Relaxed surfaces of GaIn7Sb8 (P-4m2)

Miller indices refer to the conventional cell with roughly a = 9.0 Å, c = 6.4 Å. A slab's termination, or an adsorbate's site, needn't be the most stable one. Unless it was free, the lattice is the bulk crystal's, which may come from another functional.

A (100) slab (2 Ga, 14 In and 16 Sb atoms), relaxed in r2SCAN+rVV10 with the first 16 atoms held:
32
Lattice="6.3913 0 0 0 9.0336 0 0 0 30.1389" pbc="T T F"
Sb 1.516 0 11.586
In 3.196 2.222 11.64
In 3.196 6.812 11.64
Sb 1.624 4.517 11.667
In -0.001 0 13.935
Sb 4.767 2.248 13.935
In 0 4.517 13.935
Sb 4.767 6.785 13.935
In 3.196 2.222 16.231
Sb 1.624 4.517 16.204
In 3.196 6.812 16.231
Sb 1.516 0 16.284
Ga 0 0 18.452
Sb 4.875 2.168 18.452
In 0.001 4.517 18.452
Sb 4.875 6.866 18.452
Sb 1.455 4.517 6.732
Sb 1.223 0 6.94
In 2.769 2.224 7.623
In 2.769 6.81 7.623
Ga 0.057 0 9.333
In 0.127 4.517 9.252
Sb 4.916 2.18 9.4
Sb 4.916 6.854 9.4
Sb 1.56 0 20.603
Sb 1.673 4.517 20.716
In 3.298 2.216 20.83
In 3.298 6.818 20.83
In 5.933 0 22.535
In 5.944 4.517 22.535
Sb 4.54 2.255 23.391
Sb 4.54 6.779 23.391

A (001) slab (2 Ga, 14 In and 16 Sb atoms), relaxed in r2SCAN+rVV10:
32
Lattice="9.0336 0 0 0 9.0336 0 0 0 27.1226" pbc="T T F"
In 6.795 2.194 8.409
Sb 4.112 2.273 8.446
In 2.239 6.84 8.409
Sb 4.922 6.76 8.446
Sb 0.435 2.114 8.66
Sb 8.599 6.919 8.66
In 4.517 0 10.21
In 4.517 4.517 10.234
Ga 0 0 10.332
In 0 4.517 10.252
Sb 6.842 0.045 11.861
Sb 6.775 4.471 11.929
Sb 2.258 4.563 11.929
Sb 2.191 8.988 11.861
In 2.237 2.24 13.495
In 6.797 6.794 13.495
In 6.794 2.237 13.628
In 2.24 6.797 13.628
Sb 4.471 2.258 15.193
Sb 4.563 6.775 15.193
Sb 0.045 2.191 15.262
Sb 8.988 6.842 15.262
Ga 0 0 16.791
In 4.517 0 16.871
In 0 4.517 16.912
In 4.517 4.517 16.889
Sb 6.919 0.435 18.462
Sb 2.114 8.599 18.462
In 2.194 2.239 18.713
Sb 6.76 4.112 18.676
Sb 2.273 4.922 18.676
In 6.84 6.795 18.713

A (100) slab (2 Ga, 14 In and 16 Sb atoms), relaxed in r2SCAN+rVV10 with the first 16 atoms held:
32
Lattice="6.3913 0 0 0 9.0336 0 0 0 30.2393" pbc="T T F"
In -0.001 0 11.687
Sb 4.767 2.248 11.687
In 0 4.517 11.687
Sb 4.767 6.785 11.687
Sb 1.516 0 14.036
In 3.196 2.222 13.982
Sb 1.624 4.517 13.955
In 3.196 6.812 13.982
Ga 0 0 16.204
Sb 4.875 2.168 16.204
In 0.001 4.517 16.204
Sb 4.875 6.866 16.204
Sb 1.516 0 18.372
In 3.196 2.222 18.425
In 3.196 6.812 18.425
Sb 1.624 4.517 18.452
Sb 4.669 2.131 6.779
Sb 4.669 6.903 6.779
Ga 5.958 0 7.642
In 5.946 4.517 7.558
Sb 1.561 0 9.347
In 3.282 2.228 9.261
In 3.282 6.805 9.261
Sb 1.653 4.517 9.388
Sb 4.802 2.258 20.736
Sb 4.802 6.776 20.736
In 0.08 0 20.845
In 0.092 4.517 20.857
In 2.735 2.264 22.599
In 2.735 6.77 22.599
Sb 1.323 0 23.401
Sb 1.316 4.517 23.427

A (100) slab (3 Ga, 21 In and 24 Sb atoms), relaxed in r2SCAN+rVV10 with the first 16 atoms held:
48
Lattice="6.3913 0 0 0 9.0336 0 0 0 39.1726" pbc="T T F"
In 3.196 2.222 16.231
Sb 1.624 4.517 16.204
In 3.196 6.812 16.231
Sb 1.516 0 16.284
Ga 0 0 18.452
Sb 4.875 2.168 18.452
In 0.001 4.517 18.452
Sb 4.875 6.866 18.452
Sb 1.516 0 20.62
In 3.196 2.222 20.674
Sb 1.624 4.517 20.701
In 3.196 6.812 20.674
In -0.001 0 22.969
Sb 4.767 2.248 22.969
In 0 4.517 22.969
Sb 4.767 6.785 22.969
Sb 1.466 4.517 6.593
Sb 1.22 0 6.831
In 2.761 2.226 7.527
In 2.761 6.808 7.527
In 0.09 4.517 9.08
Ga 0.054 0 9.222
Sb 4.906 2.174 9.309
Sb 4.906 6.86 9.309
Sb 1.522 0 11.468
Sb 1.582 4.517 11.498
In 3.215 2.243 11.575
In 3.215 6.791 11.575
In 0.032 0 13.87
Sb 4.769 2.249 13.905
In 0.032 4.517 13.861
Sb 4.769 6.784 13.905
Sb 1.523 0 25.337
In 3.233 2.223 25.338
Sb 1.631 4.517 25.265
In 3.233 6.811 25.338
Ga 0.018 0 27.52
Sb 4.866 2.165 27.637
In 0.032 4.517 27.551
Sb 4.866 6.868 27.637
Sb 1.549 0 29.708
Sb 1.673 4.517 29.841
In 3.277 2.209 30.004
In 3.277 6.825 30.004
In 5.93 0 31.65
In 5.939 4.517 31.656
Sb 4.553 2.252 32.545
Sb 4.553 6.781 32.545

A (100) slab (3 Ga, 21 In and 24 Sb atoms), relaxed in r2SCAN+rVV10 with the first 16 atoms held:
48
Lattice="6.3913 0 0 0 9.0336 0 0 0 39.2729" pbc="T T F"
Ga 0 0 16.204
Sb 4.875 2.168 16.204
In 0.001 4.517 16.204
Sb 4.875 6.866 16.204
Sb 1.516 0 18.372
In 3.196 2.222 18.425
In 3.196 6.812 18.425
Sb 1.624 4.517 18.452
In -0.001 0 20.72
Sb 4.767 2.248 20.72
In 0 4.517 20.72
Sb 4.767 6.785 20.72
In 3.196 2.222 23.016
Sb 1.624 4.517 22.989
In 3.196 6.812 23.016
Sb 1.516 0 23.069
Sb 4.668 2.126 6.659
Sb 4.668 6.907 6.659
In 5.922 4.517 7.471
Ga 5.942 0 7.56
In 3.247 2.219 9.116
In 3.247 6.814 9.116
Sb 1.528 0 9.288
Sb 1.64 4.517 9.292
Sb 4.743 2.254 11.534
Sb 4.743 6.78 11.534
In 0.022 4.517 11.619
In 6.389 0 11.665
In 3.23 2.224 13.908
Sb 1.624 4.517 13.925
In 3.23 6.809 13.908
Sb 1.523 0 14.023
Ga 0.022 0 25.291
Sb 4.881 2.168 25.263
In 0.04 4.517 25.313
Sb 4.881 6.866 25.263
Sb 1.482 0 27.529
In 3.21 2.214 27.512
In 3.21 6.82 27.512
Sb 1.615 4.517 27.636
Sb 4.787 2.256 29.851
Sb 4.787 6.778 29.851
In 0.056 0 30.009
In 0.063 4.517 30.025
In 2.714 2.267 31.709
In 2.714 6.766 31.709
Sb 1.325 0 32.548
Sb 1.312 4.517 32.58
